Relaxed structures from a DFT study of Se on N's site at the perfect basal screw dislocation in GaN (P63mc)

They can include metastable forms and reference structures, such as a clean host or a free molecule. Learned potentials proposed many of the starting structures, and made any amorphous part.

The defect in the perfect supercell (Ga288N287Se, charge +1), relaxed in r2SCAN:
576
Lattice="16.5425 -15.5511 0 16.5425 15.5511 0 0 0 12.7345" pbc="T T T"
N 20.228 -10.984 0
Ga 18.381 -10.362 0.001
N 12.865 -8.409 0
N 18.38 -8.414 0.001
N 23.893 -8.416 0
Ga 9.192 -7.779 0
Ga 14.704 -7.771 0.001
Ga 20.218 -7.771 -0.001
N 9.194 -5.826 0
N 14.705 -5.822 0.001
N 20.217 -5.821 0
N 25.729 -5.827 0
Ga 7.358 -5.191 0
Ga 12.868 -5.184 0
Ga 18.38 -5.181 0
Ga 23.892 -5.185 0
N 7.355 -3.236 0.002
N 12.868 -3.233 0
N 18.38 -3.231 0
N 23.89 -3.233 0
Ga 9.197 -2.597 0
Ga 14.706 -2.594 0
Ga 20.217 -2.594 0
Ga 25.725 -2.597 -0.001
N 9.199 -0.644 0.001
N 14.707 -0.641 0
N 20.217 -0.642 0
Ga 7.368 -0.004 0.001
Ga 12.871 -0.005 0
Ga 18.379 -0.004 0
Ga 23.884 -0.005 -0.001
N 7.355 1.949 -0.001
N 12.867 1.948 0
N 18.38 1.949 0
N 23.892 1.948 0
Ga 9.196 2.589 0
Ga 14.705 2.584 0
Ga 20.218 2.584 0
Ga 25.726 2.589 -0.001
N 9.19 4.541 0
N 14.703 4.539 0
N 20.22 4.538 -0.001
N 25.733 4.542 0
Ga 7.356 5.184 -0.001
Ga 12.863 5.172 0
Ga 18.381 5.172 -0.001
Ga 23.895 5.178 0
N 12.858 7.124 -0.001
N 23.898 7.131 0
Ga 9.189 7.771 0
N 15.578 -13.54 1.592
Ga 17.461 -12.974 1.592
N 11.947 -11.005 1.592
N 17.461 -11.022 1.592
Ga 15.622 -10.363 1.592
Ga 21.149 -10.348 1.592
N 10.11 -8.417 1.592
N 15.625 -8.414 1.592
N 21.139 -8.404 1.592
Ga 11.945 -7.772 1.592
Ga 17.461 -7.77 1.592
Ga 22.978 -7.771 1.592
N 6.438 -5.828 1.592
N 11.949 -5.822 1.592
N 17.462 -5.821 1.592
N 22.975 -5.822 1.592
Ga 10.112 -5.186 1.592
Ga 15.624 -5.182 1.592
Ga 21.136 -5.184 1.592
Ga 26.645 -5.19 1.592
N 4.592 -3.235 1.592
N 10.112 -3.234 1.592
N 15.624 -3.231 1.592
N 21.135 -3.233 1.592
N 26.644 -3.236 1.592
Ga 6.44 -2.597 1.592
Ga 11.951 -2.595 1.592
Ga 17.461 -2.593 1.592
Ga 22.971 -2.595 1.592
Ga 28.477 -2.6 1.592
Se 0.914 -0.683 1.592
N 6.439 -0.642 1.592
N 11.952 -0.643 1.592
N 17.462 -0.641 1.592
N 22.971 -0.643 1.592
N 28.471 -0.641 1.592
Ga 4.611 0.008 1.592
Ga 10.118 -0.005 1.592
Ga 15.625 -0.004 1.592
Ga 21.133 -0.004 1.592
Ga 26.628 -0.003 1.592
Ga 31.819 0.12 1.592
N 10.11 1.948 1.592
N 15.624 1.949 1.592
N 21.136 1.949 1.592
N 26.645 1.95 1.592
N 4.596 1.959 1.592
Ga 6.445 2.593 1.592
Ga 11.949 2.585 1.592
Ga 17.461 2.585 1.592
Ga 22.974 2.585 1.592
Ga 28.478 2.596 1.592
N 6.436 4.544 1.592
N 11.945 4.537 1.592
N 17.461 4.54 1.592
N 22.979 4.537 1.592
Ga 10.109 5.178 1.592
Ga 15.622 5.172 1.592
Ga 21.141 5.167 1.592
Ga 26.648 5.183 1.592
N 10.105 7.131 1.592
N 15.62 7.131 1.592
N 21.146 7.119 1.592
Ga 11.943 7.765 1.592
Ga 17.461 7.755 1.592
Ga 22.981 7.767 1.592
N 11.943 9.72 1.592
N 17.461 9.73 1.592
Ga 15.574 10.281 1.592
Ga 21.145 10.352 1.592
N 15.572 12.236 1.592
Ga 17.462 12.528 1.592
N 18.405 -13.54 3.22
Ga 14.679 -12.92 3.208
N 14.699 -10.984 3.191
N 20.228 -10.984 3.184
Ga 12.856 -10.356 3.185
Ga 18.381 -10.362 3.183
N 12.865 -8.409 3.184
N 18.38 -8.414 3.182
N 23.893 -8.416 3.184
Ga 9.192 -7.779 3.184
Ga 14.704 -7.771 3.183
Ga 20.218 -7.771 3.185
N 9.194 -5.826 3.184
N 14.705 -5.822 3.183
N 20.217 -5.821 3.184
N 25.729 -5.827 3.184
Ga 7.358 -5.191 3.184
Ga 12.868 -5.184 3.184
Ga 18.38 -5.181 3.184
Ga 23.892 -5.185 3.184
N 7.355 -3.236 3.182
N 12.868 -3.233 3.183
N 18.38 -3.231 3.183
N 23.89 -3.233 3.184
N 29.397 -3.24 3.186
Ga 3.688 -2.612 3.193
Ga 9.197 -2.597 3.183
Ga 14.706 -2.594 3.184
Ga 20.217 -2.594 3.184
Ga 25.725 -2.597 3.185
N 3.744 -0.645 3.224
N 9.199 -0.644 3.183
N 14.707 -0.641 3.183
N 20.217 -0.642 3.184
N 25.723 -0.644 3.186
N 31.173 -0.645 3.218
Ga 7.368 -0.004 3.183
Ga 12.871 -0.005 3.183
Ga 18.379 -0.004 3.184
Ga 23.884 -0.005 3.185
Ga 29.334 0 3.216
N 7.355 1.949 3.185
N 12.867 1.948 3.184
N 18.38 1.949 3.183
N 23.892 1.948 3.184
N 29.396 1.953 3.188
Ga 3.712 2.632 3.19
Ga 9.196 2.589 3.184
Ga 14.705 2.584 3.183
Ga 20.218 2.584 3.184
Ga 25.726 2.589 3.185
N 9.19 4.541 3.184
N 14.703 4.539 3.183
N 20.22 4.538 3.185
N 25.733 4.542 3.184
Ga 7.356 5.184 3.184
Ga 12.863 5.172 3.184
Ga 18.381 5.172 3.184
Ga 23.895 5.178 3.184
N 12.858 7.124 3.185
N 18.383 7.131 3.185
N 23.898 7.131 3.184
Ga 14.695 7.746 3.193
Ga 20.233 7.746 3.185
Ga 9.189 7.771 3.184
N 14.688 9.699 3.201
N 20.243 9.698 3.187
Ga 18.406 10.28 3.224
Ga 12.852 10.354 3.188
N 18.408 12.235 3.226
Ga 14.688 12.94 3.186
Ga 2.011 0.119 3.47
N 15.624 -13.593 4.773
Ga 17.451 -12.919 4.803
N 11.945 -11.006 4.777
N 17.457 -10.984 4.782
Ga 21.145 -10.355 4.782
Ga 15.618 -10.347 4.783
N 10.111 -8.417 4.776
N 15.623 -8.404 4.777
N 21.138 -8.408 4.777
Ga 11.947 -7.774 4.777
Ga 17.462 -7.77 4.775
Ga 22.977 -7.774 4.776
N 6.442 -5.83 4.778
N 11.95 -5.823 4.776
N 17.462 -5.821 4.775
N 22.974 -5.823 4.776
Ga 10.113 -5.187 4.776
Ga 15.624 -5.183 4.775
Ga 21.136 -5.183 4.776
Ga 26.644 -5.191 4.777
N 4.606 -3.241 4.781
N 10.113 -3.235 4.775
N 15.624 -3.232 4.775
N 21.135 -3.232 4.775
N 26.643 -3.238 4.777
Ga 6.449 -2.604 4.779
Ga 11.951 -2.595 4.775
Ga 17.461 -2.593 4.775
Ga 22.971 -2.595 4.776
Ga 28.476 -2.603 4.781
N 0.922 -0.646 4.84
N 6.473 -0.649 4.787
N 11.953 -0.643 4.775
N 17.462 -0.641 4.775
N 22.97 -0.643 4.777
N 28.455 -0.649 4.798
Ga 4.664 0 4.814
Ga 10.119 -0.004 4.775
Ga 15.625 -0.004 4.775
Ga 21.133 -0.005 4.776
Ga 26.624 -0.003 4.785
Ga 32.159 0.007 4.78
N 10.111 1.948 4.775
N 15.623 1.949 4.775
N 21.136 1.948 4.776
N 26.644 1.949 4.778
N 4.607 1.954 4.781
Ga 6.449 2.596 4.78
Ga 11.95 2.586 4.776
Ga 17.462 2.584 4.775
Ga 22.973 2.586 4.776
Ga 28.476 2.596 4.782
N 6.436 4.546 4.777
N 11.946 4.539 4.777
N 17.462 4.538 4.776
N 22.978 4.538 4.776
Ga 10.11 5.179 4.776
Ga 15.621 5.167 4.778
Ga 21.14 5.171 4.778
Ga 26.648 5.183 4.777
N 10.106 7.132 4.776
N 15.62 7.119 4.78
N 21.144 7.123 4.78
Ga 17.457 7.745 4.786
Ga 11.943 7.767 4.777
Ga 22.981 7.766 4.777
N 11.94 9.722 4.779
N 17.453 9.697 4.794
Ga 15.62 10.352 4.778
Ga 21.151 10.353 4.782
N 15.626 12.317 4.77
Ga 17.467 12.939 4.784
N 18.385 -13.597 6.373
Ga 14.697 -12.957 6.372
N 14.703 -11.007 6.369
N 20.219 -11.003 6.367
Ga 12.863 -10.366 6.369
Ga 18.385 -10.352 6.372
N 12.868 -8.415 6.367
N 18.382 -8.407 6.369
N 23.893 -8.416 6.368
Ga 9.193 -7.78 6.368
Ga 14.703 -7.769 6.369
Ga 20.22 -7.769 6.369
N 9.196 -5.828 6.368
N 14.706 -5.82 6.368
N 20.218 -5.82 6.368
N 25.728 -5.827 6.369
Ga 7.361 -5.192 6.37
Ga 12.868 -5.184 6.367
Ga 18.38 -5.182 6.367
Ga 23.891 -5.186 6.368
N 7.362 -3.239 6.37
N 12.869 -3.233 6.367
N 18.379 -3.231 6.367
N 23.889 -3.235 6.368
N 29.408 -3.236 6.367
Ga 3.684 -2.602 6.371
Ga 9.201 -2.598 6.369
Ga 14.707 -2.594 6.367
Ga 20.216 -2.594 6.367
Ga 25.724 -2.598 6.37
N 3.687 -0.642 6.373
N 9.209 -0.645 6.371
N 14.708 -0.642 6.366
N 20.215 -0.642 6.367
N 25.718 -0.645 6.374
N 31.241 -0.642 6.365
Ga 1.848 0.001 6.419
Ga 7.382 -0.003 6.377
Ga 12.872 -0.005 6.366
Ga 18.378 -0.005 6.367
Ga 23.883 -0.004 6.37
Ga 29.398 -0.004 6.372
N 7.361 1.95 6.37
N 12.868 1.948 6.367
N 18.379 1.948 6.367
N 23.891 1.948 6.369
N 29.406 1.949 6.367
Ga 3.684 2.598 6.371
Ga 9.199 2.59 6.369
Ga 14.705 2.584 6.368
Ga 20.217 2.583 6.368
Ga 25.726 2.589 6.37
N 9.191 4.542 6.368
N 14.703 4.537 6.369
N 20.22 4.536 6.369
N 25.733 4.541 6.368
Ga 7.356 5.184 6.369
Ga 12.866 5.177 6.368
Ga 18.382 5.169 6.37
Ga 23.895 5.178 6.368
N 12.864 7.131 6.368
N 18.384 7.123 6.372
N 23.899 7.131 6.368
Ga 9.188 7.772 6.368
Ga 14.701 7.765 6.369
Ga 20.222 7.762 6.369
N 14.702 9.722 6.368
N 20.222 9.718 6.368
Ga 12.862 10.359 6.368
Ga 18.385 10.351 6.374
N 18.387 12.308 6.371
Ga 14.7 12.953 6.367
N 15.625 -13.601 7.959
Ga 17.46 -12.948 7.959
N 11.947 -11.01 7.959
N 17.461 -11.001 7.959
Ga 15.621 -10.361 7.959
Ga 21.142 -10.363 7.959
N 10.112 -8.418 7.959
N 15.624 -8.412 7.959
N 21.137 -8.414 7.959
Ga 11.948 -7.776 7.959
Ga 17.46 -7.768 7.959
Ga 22.975 -7.775 7.959
N 6.437 -5.83 7.959
N 11.952 -5.825 7.959
N 17.461 -5.819 7.959
N 22.972 -5.824 7.959
Ga 10.115 -5.189 7.959
Ga 15.624 -5.18 7.959
Ga 21.136 -5.182 7.959
Ga 26.648 -5.189 7.959
N 4.603 -3.238 7.959
N 10.117 -3.236 7.959
N 15.624 -3.23 7.959
N 21.134 -3.232 7.959
N 26.649 -3.236 7.959
Ga 6.444 -2.6 7.959
Ga 11.954 -2.595 7.959
Ga 17.461 -2.593 7.959
Ga 22.97 -2.595 7.959
Ga 28.485 -2.599 7.959
N 0.907 -0.655 7.959
N 6.448 -0.644 7.959
N 11.959 -0.643 7.959
N 17.462 -0.641 7.959
N 22.966 -0.643 7.959
N 28.484 -0.645 7.959
Ga 4.617 -0.002 7.959
Ga 10.128 -0.003 7.959
Ga 15.625 -0.006 7.959
Ga 21.131 -0.005 7.959
Ga 26.642 -0.005 7.959
Ga 32.156 -0.003 7.959
N 10.115 1.949 7.959
N 15.623 1.947 7.959
N 21.135 1.947 7.959
N 26.649 1.948 7.959
N 4.602 1.951 7.959
Ga 6.442 2.593 7.959
Ga 11.953 2.588 7.959
Ga 17.46 2.583 7.959
Ga 22.971 2.587 7.959
Ga 28.484 2.59 7.959
N 6.434 4.544 7.959
N 11.948 4.541 7.959
N 17.46 4.536 7.959
N 22.976 4.54 7.959
Ga 10.111 5.18 7.959
Ga 15.623 5.174 7.959
Ga 21.139 5.175 7.959
Ga 26.651 5.181 7.959
N 10.108 7.133 7.959
N 15.623 7.13 7.959
N 21.141 7.129 7.959
Ga 11.945 7.769 7.959
Ga 17.461 7.762 7.959
Ga 22.979 7.767 7.959
N 11.944 9.723 7.959
N 17.46 9.719 7.959
Ga 15.621 10.357 7.959
Ga 21.144 10.356 7.959
N 15.622 12.314 7.959
Ga 17.461 12.941 7.959
N 18.385 -13.597 9.546
Ga 14.697 -12.957 9.546
N 14.703 -11.007 9.55
Ga 12.863 -10.366 9.55
Ga 18.385 -10.352 9.546
N 18.382 -8.407 9.55
Ga 14.703 -7.769 9.549
Ga 20.22 -7.769 9.549
N 25.728 -5.827 9.549
Ga 7.361 -5.192 9.549
N 7.362 -3.239 9.548
N 23.889 -3.235 9.55
Ga 3.684 -2.602 9.548
Ga 9.201 -2.598 9.55
Ga 25.724 -2.598 9.549
N 3.687 -0.642 9.545
N 9.209 -0.645 9.547
N 25.718 -0.645 9.544
Ga 1.848 0.001 9.499
Ga 7.382 -0.003 9.542
Ga 23.883 -0.004 9.548
Ga 29.398 -0.004 9.547
N 7.361 1.95 9.548
N 23.891 1.948 9.55
Ga 3.684 2.598 9.547
Ga 9.199 2.59 9.55
Ga 25.726 2.589 9.548
N 14.703 4.537 9.549
N 20.22 4.536 9.55
Ga 7.356 5.184 9.549
Ga 18.382 5.169 9.549
N 18.384 7.123 9.547
N 23.899 7.131 9.55
Ga 14.701 7.765 9.549
Ga 20.222 7.762 9.55
Ga 12.862 10.359 9.55
Ga 18.385 10.351 9.544
N 18.387 12.308 9.547
N 20.219 -11.003 9.551
N 12.868 -8.415 9.551
N 23.893 -8.416 9.55
Ga 9.193 -7.78 9.55
N 9.196 -5.828 9.55
N 14.706 -5.82 9.55
N 20.218 -5.82 9.551
Ga 12.868 -5.184 9.551
Ga 18.38 -5.181 9.551
Ga 23.891 -5.186 9.55
N 12.869 -3.233 9.552
N 18.379 -3.231 9.551
N 29.408 -3.236 9.551
Ga 14.707 -2.594 9.552
Ga 20.216 -2.594 9.551
N 14.708 -0.642 9.552
N 20.215 -0.642 9.552
N 31.241 -0.642 9.553
Ga 12.872 -0.005 9.552
Ga 18.378 -0.005 9.551
N 12.868 1.948 9.551
N 18.38 1.948 9.551
N 29.406 1.949 9.551
Ga 14.705 2.584 9.55
Ga 20.217 2.583 9.55
N 9.191 4.542 9.55
N 25.733 4.541 9.55
Ga 12.866 5.177 9.551
Ga 23.895 5.178 9.55
N 12.864 7.131 9.55
Ga 9.188 7.772 9.55
N 14.702 9.722 9.55
N 20.222 9.718 9.55
Ga 14.7 12.953 9.551
N 15.624 -13.593 11.145
Ga 17.451 -12.919 11.115
N 11.945 -11.006 11.141
N 17.457 -10.984 11.136
Ga 21.145 -10.355 11.137
Ga 15.618 -10.347 11.135
N 10.111 -8.417 11.143
N 15.623 -8.404 11.141
N 21.138 -8.408 11.141
Ga 11.947 -7.774 11.141
Ga 17.462 -7.77 11.143
Ga 22.977 -7.774 11.142
N 6.442 -5.83 11.141
N 11.95 -5.823 11.142
N 17.462 -5.821 11.143
N 22.974 -5.823 11.143
Ga 10.113 -5.187 11.143
Ga 15.624 -5.183 11.143
Ga 21.136 -5.183 11.143
Ga 26.644 -5.191 11.141
N 4.606 -3.241 11.137
N 10.113 -3.235 11.143
N 15.624 -3.232 11.143
N 21.135 -3.232 11.143
N 26.643 -3.238 11.141
Ga 6.449 -2.604 11.139
Ga 11.951 -2.595 11.143
Ga 17.461 -2.593 11.143
Ga 22.971 -2.595 11.142
Ga 28.476 -2.603 11.137
N 0.922 -0.646 11.078
N 6.473 -0.649 11.131
N 11.953 -0.643 11.143
N 17.462 -0.641 11.143
N 22.97 -0.643 11.142
N 28.455 -0.649 11.12
Ga 4.664 0 11.105
Ga 10.119 -0.004 11.143
Ga 15.625 -0.004 11.143
Ga 21.133 -0.005 11.143
Ga 26.624 -0.003 11.133
Ga 32.159 0.007 11.138
N 10.111 1.948 11.143
N 15.623 1.949 11.143
N 21.136 1.948 11.143
N 26.644 1.949 11.14
N 4.607 1.954 11.137
Ga 6.449 2.596 11.138
Ga 11.95 2.586 11.142
Ga 17.462 2.584 11.143
Ga 22.973 2.586 11.142
Ga 28.476 2.596 11.136
N 6.436 4.546 11.141
N 11.946 4.539 11.141
N 17.462 4.538 11.142
N 22.978 4.538 11.142
Ga 10.11 5.179 11.142
Ga 15.621 5.167 11.14
Ga 21.14 5.171 11.14
Ga 26.648 5.183 11.142
N 10.106 7.132 11.142
N 15.62 7.119 11.138
N 21.144 7.123 11.138
Ga 17.457 7.745 11.133
Ga 11.943 7.767 11.141
Ga 22.981 7.766 11.141
N 11.94 9.722 11.139
N 17.453 9.697 11.124
Ga 15.62 10.352 11.14
Ga 21.151 10.353 11.136
N 15.626 12.317 11.149
Ga 17.467 12.939 11.135
Ga 2.011 0.119 12.448
N 18.405 -13.54 12.698
Ga 14.679 -12.92 12.71
N 14.699 -10.984 12.727
Ga 12.856 -10.356 12.733
N 29.397 -3.24 12.732
Ga 3.688 -2.612 12.725
N 3.744 -0.645 12.694
N 25.723 -0.644 12.732
N 31.173 -0.645 12.7
Ga 29.334 0 12.703
N 29.396 1.953 12.73
Ga 3.712 2.632 12.729
N 18.383 7.131 12.733
Ga 14.695 7.746 12.725
Ga 20.233 7.745 12.733
N 14.688 9.699 12.717
N 20.243 9.698 12.731
Ga 18.406 10.28 12.694
Ga 12.852 10.354 12.73
N 18.408 12.235 12.692
Ga 14.688 12.94 12.733
